Relaxed surfaces of Ba4GeAs4 (P-43n)

Miller indices refer to the conventional cell with roughly a = 13.5 Å. A slab's termination, or an adsorbate's site, needn't be the most stable one. Unless it was free, the lattice is the bulk crystal's, which may come from another functional.

A (100) slab (32 As, 32 Ba and 8 Ge atoms), relaxed in r2SCAN with the first 31 atoms held:
72
Lattice="13.4731 0 0 0 13.4731 0 0 0 27.9176" pbc="T T F"
As 11.936 2.013 11.327
As 8.166 5.307 11.342
As 5.307 8.166 11.342
As 1.537 11.46 11.327
As 1.414 4.724 11.45
As 12.059 8.749 11.45
Ba 11.54 5.428 11.678
Ba 1.934 8.045 11.678
Ba 1.766 1.309 11.846
Ba 4.803 4.803 11.846
Ba 8.67 8.67 11.846
Ba 11.707 12.164 11.846
As 5.199 1.414 11.926
As 8.274 12.059 11.926
Ge 6.737 0 13.281
As 8.15 1.537 14.637
As 5.323 11.936 14.637
Ba 11.54 1.933 14.716
Ba 8.045 4.971 14.716
Ba 5.428 8.502 14.716
Ba 1.933 11.54 14.716
Ba 1.309 4.803 14.884
Ba 12.164 8.67 14.884
As 11.46 5.323 15.112
As 2.013 8.15 15.112
As 1.43 1.43 15.22
As 4.724 5.199 15.235
As 8.749 8.274 15.235
As 12.043 12.043 15.22
Ba 4.803 1.766 15.341
Ba 8.67 11.707 15.341
Ba 11.661 1.354 8.028
As 8.403 1.513 8.039
Ba 8.622 4.752 8.014
Ba 4.851 8.721 8.014
As 5.07 11.96 8.039
Ba 1.812 12.119 8.028
Ba 1.916 5.35 8.203
Ba 11.557 8.123 8.203
As 12.072 4.762 8.411
As 1.401 8.711 8.411
Ba 5.153 1.731 8.483
As 1.536 1.999 8.529
As 5.29 5.308 8.487
As 8.183 8.165 8.487
As 11.937 11.474 8.529
Ba 8.32 11.743 8.483
Ge 13.468 3.36 9.921
Ge 6.737 6.737 9.907
Ge 0.005 10.113 9.921
Ba 8.535 1.956 11.236
Ba 4.938 11.517 11.236
Ge 0 0 16.644
Ge 3.378 6.721 16.643
Ge 10.095 6.752 16.643
Ba 8.686 1.816 17.867
Ba 4.787 11.657 17.867
As 12.061 1.457 18.082
As 8.712 5.244 18.063
As 4.761 8.229 18.063
As 1.413 12.016 18.082
As 2.003 5.289 18.159
As 11.47 8.184 18.159
Ba 12.119 4.867 18.365
Ba 1.354 8.606 18.365
Ba 5.393 4.935 18.54
Ba 8.08 8.538 18.54
Ba 1.958 1.838 18.559
Ba 11.515 11.636 18.559
As 5.391 1.47 18.74
As 8.082 12.003 18.74
Ge 6.737 0 20.167

A (110) slab (64 As, 64 Ba and 16 Ge atoms), relaxed in r2SCAN with the first 90 atoms held:
144
Lattice="13.4731 0 0 0 19.0538 0 0 0 34.8538" pbc="T T F"
Ba 11.54 2.174 12.34
Ba 4.803 7.353 12.34
As 8.15 12.037 12.327
As 1.414 16.544 12.327
Ge 6.737 0 12.663
As 8.166 2.022 12.663
Ba 4.803 2.734 12.663
Ba 11.54 6.793 12.663
As 1.43 7.505 12.663
Ge 0 9.527 12.663
As 1.43 11.549 12.663
Ba 11.54 12.261 12.663
Ba 4.803 16.32 12.663
As 8.166 17.032 12.663
As 1.414 2.51 13
As 8.15 7.017 13
Ba 4.803 11.701 12.987
Ba 11.54 16.88 12.987
As 5.307 0 14.685
As 12.043 9.527 14.685
Ba 8.67 9.85 14.837
Ba 1.309 14.172 14.811
Ba 8.045 14.409 14.811
Ba 1.934 18.731 14.837
Ge 0 2.382 15.045
As 11.936 4.34 15.004
As 5.199 5.187 15.004
Ge 6.737 7.145 15.045
Ba 8.502 4.322 15.134
Ba 1.766 5.205 15.134
As 12.059 0.336 15.174
As 5.323 9.191 15.174
As 4.724 14.203 15.34
As 11.46 14.378 15.34
Ba 8.67 0 15.397
Ba 1.933 9.527 15.397
As 1.537 2.34 17.003
Ba 4.971 2.471 16.985
Ba 11.707 7.056 16.985
As 8.274 7.186 17.003
Ba 12.164 11.675 17.308
As 8.749 12.204 17.34
As 2.013 16.377 17.34
Ba 5.428 16.906 17.308
Ge 3.368 14.29 17.427
Ge 10.105 14.29 17.427
Ba 5.428 11.675 17.546
As 2.013 12.204 17.514
As 8.749 16.377 17.514
Ba 12.164 16.906 17.546
As 8.274 2.34 17.85
Ba 11.707 2.471 17.869
Ba 4.971 7.056 17.869
As 1.537 7.186 17.85
Ba 1.933 0 19.456
Ba 8.67 9.527 19.456
As 11.46 14.203 19.514
As 4.724 14.378 19.514
As 5.323 0.336 19.68
Ba 1.766 4.322 19.719
Ba 8.502 5.205 19.719
As 12.059 9.191 19.68
Ge 6.737 2.382 19.809
As 5.199 4.34 19.85
As 11.936 5.187 19.85
Ge 0 7.145 19.809
Ba 1.934 9.85 20.017
Ba 8.045 14.172 20.043
Ba 1.309 14.409 20.043
Ba 8.67 18.731 20.017
As 12.043 0 20.168
As 5.307 9.527 20.168
As 8.15 2.51 21.854
As 1.414 7.017 21.854
Ba 11.54 11.701 21.867
Ba 4.803 16.88 21.867
Ge 0 0 22.19
As 1.43 2.022 22.19
Ba 11.54 2.734 22.19
Ba 4.803 6.793 22.19
As 8.166 7.505 22.19
Ge 6.737 9.527 22.19
As 8.166 11.549 22.19
Ba 4.803 12.261 22.19
Ba 11.54 16.32 22.19
As 1.43 17.032 22.19
Ba 4.803 2.174 22.514
Ba 11.54 7.353 22.514
As 1.414 12.037 22.527
As 8.15 16.544 22.527
As 8.435 4.844 7.493
Ba 10.851 6.736 8.074
Ba 5.952 2.609 8.184
As 8.123 11.994 8.266
Ba 4.541 16.512 8.407
As 1.502 16.59 8.37
Ba 11.204 12.169 8.463
Ge 9.836 3.32 8.626
As 3.139 3.131 9.162
Ge 6.281 11.957 9.795
Ba 8.903 0.036 10.105
As 4.613 4.826 10.134
Ba 1.985 9.509 10.114
Ge 13.295 16.672 10.104
As 11.258 4.653 10.199
As 5.174 9.881 10.197
As 5.051 13.982 10.299
As 12.065 18.719 10.283
Ba 1.866 0.293 10.374
As 12.059 9.505 10.397
Ba 1.669 14.012 10.366
Ba 8.369 14.548 10.416
As 11.843 14.617 10.354
As 5.5 19.007 10.44
Ba 8.412 9.522 10.551
Ba 1.122 4.819 10.683
Ba 7.821 4.774 10.846
Ba 1.084 4.774 24.008
Ba 7.858 4.819 24.171
Ba 1.676 9.522 24.303
Ba 1.633 14.548 24.438
As 12.237 19.007 24.414
Ba 8.602 0.293 24.48
As 5.322 9.505 24.457
Ba 8.406 14.012 24.488
As 5.107 14.617 24.499
As 11.788 13.982 24.555
As 5.328 18.719 24.571
Ba 2.166 0.036 24.749
As 4.521 4.653 24.655
As 11.35 4.826 24.72
Ba 8.721 9.509 24.74
As 11.911 9.881 24.657
Ge 6.558 16.672 24.75
Ge 13.018 11.957 25.059
As 9.875 3.131 25.692
Ge 3.099 3.32 26.228
Ba 4.468 12.169 26.39
Ba 11.278 16.512 26.447
As 8.239 16.59 26.484
As 1.387 11.994 26.588
Ba 12.688 2.609 26.67
Ba 4.115 6.736 26.78
As 1.698 4.844 27.36

A (100) slab (32 As, 32 Ba and 8 Ge atoms), relaxed in r2SCAN with the first 20 atoms held:
72
Lattice="13.4731 0 0 0 13.4731 0 0 0 29.2731" pbc="T T F"
Ge 6.737 0 13.281
As 8.15 1.537 14.637
As 5.323 11.936 14.637
Ba 11.54 1.933 14.716
Ba 8.045 4.971 14.716
Ba 5.428 8.502 14.716
Ba 1.933 11.54 14.716
Ba 1.309 4.803 14.884
Ba 12.164 8.67 14.884
As 11.46 5.323 15.112
As 2.013 8.15 15.112
As 1.43 1.43 15.22
As 4.724 5.199 15.235
As 8.749 8.274 15.235
As 12.043 12.043 15.22
Ba 4.803 1.766 15.341
Ba 8.67 11.707 15.341
Ge 0 0 16.649
Ge 3.368 6.737 16.649
Ge 10.105 6.737 16.649
Ba 4.852 8.765 7.992
Ba 1.906 12.046 8.038
As 5.21 12.043 8.037
Ba 11.962 1.269 8.081
Ba 8.688 5.019 8.079
Ba 1.921 5.391 8.211
Ba 11.633 8.129 8.19
As 12.035 4.7 8.379
As 5.357 5.214 8.447
As 1.431 8.71 8.417
As 1.549 1.981 8.538
As 8.206 8.156 8.479
As 11.941 11.489 8.485
Ba 4.847 1.734 8.613
Ba 8.328 11.44 8.572
Ge 0 3.389 9.944
Ge 6.696 6.73 9.899
Ge 0.007 10.128 9.92
Ba 4.935 11.533 11.237
As 11.92 1.991 11.293
As 8.187 5.304 11.302
As 5.3 8.159 11.301
As 1.52 11.471 11.341
Ba 8.527 1.995 11.412
As 1.421 4.738 11.437
As 12.046 8.74 11.423
Ba 11.553 5.452 11.713
Ba 1.923 8.063 11.709
As 8.281 12.114 11.837
Ba 1.766 1.302 11.892
As 5.232 1.439 11.873
Ba 4.81 4.779 11.851
Ba 8.662 8.668 11.87
Ba 11.68 12.133 11.858
Ba 8.845 1.977 17.935
As 8.721 5.274 18.04
As 4.749 8.228 18.035
Ba 4.789 11.679 17.953
As 12.107 1.492 18.052
As 2 5.286 18.138
As 11.477 8.196 18.133
As 1.366 11.988 18.071
Ba 12.148 4.9 18.419
Ba 1.341 8.628 18.377
As 5.241 1.405 18.541
Ba 8.058 8.525 18.541
Ba 1.955 1.822 18.577
Ba 5.419 4.9 18.589
Ba 11.461 11.722 18.642
As 8.004 11.865 18.579
Ge 6.947 0.217 19.816
As 8.216 1.482 21.177

A (210) slab (64 As, 64 Ba and 16 Ge atoms), relaxed in r2SCAN with the first 56 atoms held:
144
Lattice="13.4731 0 0 0 30.1267 0 0 0 28.6577" pbc="T T F"
Ge 6.737 15.063 12.113
As 1.537 9.886 12.452
Ba 4.971 10.016 12.475
As 12.043 17.437 12.525
As 1.414 24.839 12.507
As 11.46 2.27 12.559
As 4.724 2.436 12.614
Ba 8.67 17.695 12.771
Ba 4.803 24.52 12.755
As 5.323 16.963 12.882
As 8.166 25.196 12.98
Ba 8.045 2.073 13.051
Ba 1.309 2.298 13.126
Ba 1.933 17.212 13.201
Ba 11.54 24.95 13.239
As 8.274 9.618 13.255
Ba 11.707 9.736 13.314
Ge 6.737 27.114 13.62
Ba 11.707 14.365 13.925
Ba 1.933 6.89 14.039
As 8.274 14.483 13.984
Ba 11.54 29.278 14
Ba 1.309 21.803 14.113
Ba 8.045 22.029 14.188
As 8.166 29.032 14.259
As 5.323 7.138 14.357
Ba 8.67 6.406 14.468
Ba 4.803 29.708 14.484
As 4.724 21.666 14.625
As 12.043 6.665 14.714
As 11.46 21.831 14.68
As 1.414 29.389 14.732
Ba 4.971 14.086 14.764
As 1.537 14.215 14.788
Ge 6.737 9.038 15.126
As 5.307 26.475 15.538
Ba 4.803 4.065 15.638
Ba 1.934 26.12 15.58
Ba 1.766 10.906 15.655
Ba 12.164 18.645 15.692
Ba 11.54 3.432 15.768
As 5.199 10.883 15.784
Ba 8.502 11.745 15.934
Ba 5.428 18.57 15.918
As 8.749 19.137 15.89
As 1.43 4.107 15.993
As 11.936 11.686 16.052
As 2.013 19.081 16.055
As 12.059 26.639 16.107
As 8.15 3.538 16.157
Ba 8.67 26.25 16.213
Ge 0 6.025 16.632
Ge 0 13.557 16.632
Ge 3.368 21.089 16.632
Ge 10.105 21.089 16.632
Ge 0 28.62 16.632
Ba 11.431 26.224 8.071
Ba 1.813 18.773 8.154
As 8.175 26.368 8.24
Ba 1.315 3.601 8.254
Ba 8.026 3.751 8.28
As 5.313 19.055 8.332
Ba 8.599 18.377 8.535
As 4.69 3.558 8.635
As 11.462 3.663 8.663
As 12.017 18.537 8.658
Ba 5.082 26.069 8.711
As 1.412 26.191 8.702
Ge 6.309 20.96 9.268
Ba 2.338 8.04 9.669
Ba 4.844 16 9.682
Ba 1.657 23.061 9.665
Ba 12.136 0.576 9.756
As 5.518 8.447 9.784
Ba 11.66 15.419 9.753
As 5.08 22.901 9.753
Ba 5.378 0.561 9.895
As 8.7 1.104 9.921
As 12.179 8.565 9.925
As 1.507 16.135 9.991
Ba 8.484 23.799 9.991
As 1.955 1.065 10.08
As 11.9 23.729 10.075
Ba 8.595 8.126 10.242
As 8.203 15.591 10.159
Ge 3.388 3.034 10.631
Ge 10.125 3.008 10.615
Ge 13.423 18.018 10.613
Ge 13.45 25.634 10.597
Ge 13.302 10.43 10.696
As 8.091 20.518 10.888
Ba 8.639 28 10.961
As 1.977 5.068 11.141
As 1.39 19.995 11.131
As 12.025 27.601 11.109
As 12.035 12.421 11.182
Ba 11.543 20.712 11.245
As 8.748 5.014 11.288
Ba 5.421 5.564 11.258
Ba 8.434 12.39 11.293
Ba 12.158 5.468 11.388
As 5.223 13.249 11.5
Ba 1.923 28.126 11.517
Ba 1.796 13.163 11.645
As 5.254 27.733 11.677
Ba 4.631 19.965 11.821
Ba 8.787 16.041 16.869
As 11.918 0.392 17.139
As 8.182 8.5 17.088
As 1.51 7.916 17.247
As 11.992 15.537 17.209
As 2.047 23.094 17.154
Ba 8.492 0.373 17.25
As 8.752 23.009 17.328
Ba 5.424 23.558 17.331
Ba 11.652 8.568 17.435
Ba 1.677 1.079 17.549
As 5.104 1.157 17.453
Ba 4.86 7.943 17.527
Ba 12.197 23.518 17.465
Ba 1.875 16.072 17.847
As 5.253 15.676 17.909
Ge 6.51 2.974 18.2
As 12.055 5.465 18.547
As 1.346 12.766 18.492
As 11.487 20.364 18.548
As 1.435 28.033 18.509
Ba 5.051 28.178 18.493
Ba 8.604 5.562 18.618
As 4.813 20.517 18.573
Ba 4.82 12.57 18.676
As 5.32 4.98 18.834
As 8.101 13.171 19.007
Ba 8.097 20.263 19.032
As 8.185 27.876 18.964
Ba 1.869 5.271 19.065
Ba 11.526 12.998 19.116
Ba 1.366 20.441 19.145
Ba 11.455 28.036 19.132
Ge 7.103 15.245 19.454
Ba 11.775 17.497 20.058
As 8.15 17.128 20.308
Ba 4.603 17.813 20.422
As 1.411 17.634 20.544

A (210) slab (64 As, 64 Ba and 16 Ge atoms), relaxed in r2SCAN with the first 56 atoms held:
144
Lattice="13.4731 0 0 0 30.1267 0 0 0 28.6577" pbc="T T F"
Ge 6.737 15.063 12.113
As 1.537 9.886 12.452
Ba 4.971 10.016 12.475
As 12.043 17.437 12.525
As 1.414 24.839 12.507
As 11.46 2.27 12.559
As 4.724 2.436 12.614
Ba 8.67 17.695 12.771
Ba 4.803 24.52 12.755
As 5.323 16.963 12.882
As 8.166 25.196 12.98
Ba 8.045 2.073 13.051
Ba 1.309 2.298 13.126
Ba 1.933 17.212 13.201
Ba 11.54 24.95 13.239
As 8.274 9.618 13.255
Ba 11.707 9.736 13.314
Ge 6.737 27.114 13.62
Ba 11.707 14.365 13.925
Ba 1.933 6.89 14.039
As 8.274 14.483 13.984
Ba 11.54 29.278 14
Ba 1.309 21.803 14.113
Ba 8.045 22.029 14.188
As 8.166 29.032 14.259
As 5.323 7.138 14.357
Ba 8.67 6.406 14.468
Ba 4.803 29.708 14.484
As 4.724 21.666 14.625
As 12.043 6.665 14.714
As 11.46 21.831 14.68
As 1.414 29.389 14.732
Ba 4.971 14.086 14.764
As 1.537 14.215 14.788
Ge 6.737 9.038 15.126
As 5.307 26.475 15.538
Ba 4.803 4.065 15.638
Ba 1.934 26.12 15.58
Ba 1.766 10.906 15.655
Ba 12.164 18.645 15.692
Ba 11.54 3.432 15.768
As 5.199 10.883 15.784
Ba 8.502 11.745 15.934
Ba 5.428 18.57 15.918
As 8.749 19.137 15.89
As 1.43 4.107 15.993
As 11.936 11.686 16.052
As 2.013 19.081 16.055
As 12.059 26.639 16.107
As 8.15 3.538 16.157
Ba 8.67 26.25 16.213
Ge 0 6.025 16.632
Ge 0 13.557 16.632
Ge 3.368 21.089 16.632
Ge 10.105 21.089 16.632
Ge 0 28.62 16.632
Ba 11.45 26.226 8.073
Ba 1.803 18.767 8.152
As 8.176 26.378 8.236
Ba 1.306 3.622 8.257
Ba 8.03 3.747 8.28
As 5.309 19.064 8.332
Ba 8.6 18.372 8.537
As 4.69 3.549 8.632
As 11.455 3.653 8.66
As 12.012 18.544 8.66
Ba 5.067 26.062 8.716
As 1.416 26.189 8.703
Ge 6.305 20.962 9.27
Ba 2.224 8.123 9.713
Ba 4.834 15.987 9.687
Ba 1.656 23.048 9.665
Ba 12.137 0.579 9.756
As 5.473 8.427 9.764
Ba 11.654 15.399 9.762
As 5.085 22.909 9.759
Ba 5.378 0.558 9.902
As 8.701 1.095 9.918
As 1.507 16.141 9.992
Ba 8.484 23.797 9.99
As 1.958 1.066 10.069
As 12.042 8.576 10.086
As 11.899 23.732 10.072
As 8.195 15.602 10.16
Ba 8.609 8.113 10.253
Ge 3.382 3.035 10.631
Ge 10.125 3.005 10.617
Ge 13.305 10.502 10.579
Ge 13.419 18.012 10.611
Ge 13.455 25.629 10.599
As 8.092 20.528 10.883
Ba 8.641 28.004 10.965
As 1.97 5.069 11.133
As 1.387 19.998 11.133
As 12.03 27.601 11.106
Ba 11.545 20.703 11.242
As 8.73 4.996 11.278
Ba 5.399 5.568 11.265
Ba 8.472 12.396 11.308
As 11.97 12.446 11.256
Ba 12.145 5.486 11.4
As 5.221 13.249 11.506
Ba 1.92 28.129 11.52
Ba 1.757 13.112 11.616
As 5.257 27.729 11.67
Ba 4.627 19.958 11.818
Ba 8.789 16.034 16.863
As 11.912 0.383 17.139
As 8.18 8.498 17.088
As 11.994 15.542 17.227
As 2.045 23.094 17.158
Ba 8.481 0.385 17.262
As 1.508 7.915 17.251
As 8.751 23.012 17.326
Ba 5.425 23.561 17.336
As 5.089 1.159 17.427
Ba 11.645 8.561 17.427
Ba 4.858 7.938 17.526
Ba 12.19 23.52 17.466
Ba 1.675 1.09 17.552
Ba 1.87 16.064 17.839
As 5.245 15.682 17.916
Ge 6.507 2.961 18.229
As 1.342 12.781 18.508
As 1.434 28.028 18.507
Ba 5.042 28.195 18.485
Ba 8.596 5.546 18.617
As 12.056 5.458 18.55
As 11.486 20.367 18.551
As 4.81 20.523 18.576
Ba 4.815 12.566 18.669
As 5.303 4.978 18.826
As 8.097 13.183 19.011
Ba 8.098 20.268 19.032
As 8.185 27.843 18.966
Ba 1.868 5.277 19.068
Ba 11.528 12.979 19.109
Ba 1.361 20.447 19.137
Ba 11.463 28.03 19.132
Ge 7.1 15.256 19.452
Ba 11.752 17.489 20.047
As 8.137 17.145 20.309
Ba 4.617 17.817 20.414
As 1.405 17.652 20.552

A (211) slab (64 As, 64 Ba and 16 Ge atoms), relaxed in r2SCAN with the first 72 atoms held:
144
Lattice="19.0538 0 0 0 23.3361 0 0 0 29.5082" pbc="T T F"
Ba 14.172 2.509 12.175
As 14.378 8.321 12.249
Ba 4.882 14.177 12.175
As 4.676 19.989 12.249
Ge 9.527 0 12.347
Ba 9.527 3.348 12.347
Ge 14.29 5.834 12.347
As 9.527 9.192 12.347
Ge 9.527 11.668 12.347
Ba 9.527 15.016 12.347
Ge 4.763 17.502 12.347
As 9.527 20.86 12.347
Ba 5.205 3.037 12.362
As 4.34 8.87 12.443
Ba 13.848 14.705 12.362
As 14.714 20.538 12.443
As 0.336 8.802 12.642
As 18.718 20.47 12.642
Ba 18.731 2.891 12.671
Ba 0.323 14.559 12.671
As 2.51 1.091 13.307
As 16.544 12.759 13.307
Ba 7.056 7.12 13.4
Ba 11.998 18.788 13.4
As 7.505 0.825 13.514
As 11.549 0.825 13.514
As 7.505 12.493 13.514
As 11.549 12.493 13.514
As 16.544 0.542 13.696
Ge 2.382 9.723 13.722
As 2.51 12.21 13.696
Ge 16.672 21.391 13.722
Ba 2.471 6.398 13.911
Ba 16.583 18.067 13.911
Ba 11.675 7.12 13.96
Ba 7.379 18.788 13.96
Ba 16.906 6.926 14.097
Ba 2.148 18.594 14.097
As 14.203 4.913 14.659
Ba 14.172 10.67 14.655
As 4.851 16.581 14.659
Ba 4.882 22.338 14.655
As 5.187 4.913 15.241
As 9.191 5.123 15.244
Ba 5.205 10.67 15.215
Ba 18.731 11.009 15.181
As 13.867 16.581 15.241
As 9.863 16.791 15.244
Ba 13.848 22.338 15.215
Ba 0.323 22.678 15.181
As 0 4.715 15.513
Ba 9.527 10.552 15.504
As 0 16.383 15.513
Ba 9.527 22.22 15.504
Ba 11.701 3.037 16.082
As 2.34 9.012 16.108
Ba 7.353 14.705 16.082
As 16.713 20.68 16.108
Ba 2.734 2.773 16.269
Ba 16.32 2.773 16.269
Ba 2.734 14.441 16.269
Ba 16.32 14.441 16.269
Ba 7.353 2.509 16.455
Ge 7.145 5.834 16.472
Ba 11.701 14.177 16.455
Ge 11.909 17.502 16.472
As 7.186 8.321 16.597
As 11.867 19.989 16.597
As 16.377 9.012 16.69
As 2.677 20.68 16.69
As 12.204 8.87 16.791
As 6.85 20.538 16.791
Ba 2.353 2.977 8.263
Ba 16.701 14.645 8.263
Ba 14.268 6.481 9.399
Ba 4.786 18.149 9.399
As 4.349 1.005 9.787
As 0.363 1.096 9.848
As 14.705 12.673 9.787
As 18.691 12.764 9.848
As 9.618 0.866 10.096
As 9.436 12.534 10.096
Ba 1.956 10.74 10.749
Ba 12.157 10.783 10.697
Ba 17.098 22.408 10.749
Ba 6.896 22.451 10.697
Ba 7.02 10.505 10.888
Ba 12.034 22.173 10.888
Ge 2.41 1.877 11.063
As 2.447 4.331 11.104
Ba 16.799 10.297 11.055
Ge 16.644 13.545 11.063
As 16.606 15.999 11.104
Ba 2.254 21.965 11.055
As 16.278 4.953 11.224
As 12.206 5.083 11.233
As 2.775 16.621 11.224
As 6.848 16.751 11.233
As 4.882 0.562 17.658
Ba 19.011 7.225 17.748
As 14.172 12.23 17.658
Ba 0.043 18.893 17.748
Ge 19.049 3.936 17.792
Ba 4.359 6.767 17.838
Ge 14.275 9.732 17.804
Ge 0.005 15.604 17.792
Ba 14.695 18.435 17.838
Ge 4.778 21.4 17.804
As 13.797 1.064 17.906
Ba 14.421 6.479 17.947
As 5.257 12.732 17.906
Ba 4.633 18.147 17.947
As 0.118 1.488 18.033
Ba 9.928 6.706 18.008
As 18.936 13.156 18.033
Ba 9.126 18.374 18.008
As 9.753 0.955 18.154
As 9.301 12.623 18.154
As 7.162 5.055 18.795
As 11.891 16.723 18.795
As 1.966 4.919 18.953
As 17.088 16.587 18.953
Ge 11.823 1.911 19.139
As 11.96 4.407 19.125
As 17.012 4.668 19.069
Ge 7.231 13.579 19.139
As 7.094 16.075 19.125
As 2.042 16.336 19.069
Ba 6.98 10.437 19.324
Ba 16.703 11.098 19.254
Ba 12.074 22.105 19.324
Ba 2.351 22.766 19.254
Ba 11.875 10.9 19.474
Ba 7.179 22.568 19.474
As 14.366 9.028 20.132
As 4.687 20.696 20.132
Ba 14.49 2.879 20.501
Ba 9.325 3.266 20.547
Ba 4.563 14.547 20.501
Ba 9.729 14.934 20.547
Ba 0.193 3.271 20.774
Ba 18.861 14.939 20.774
As 11.822 1.192 21.461
As 7.232 12.86 21.461
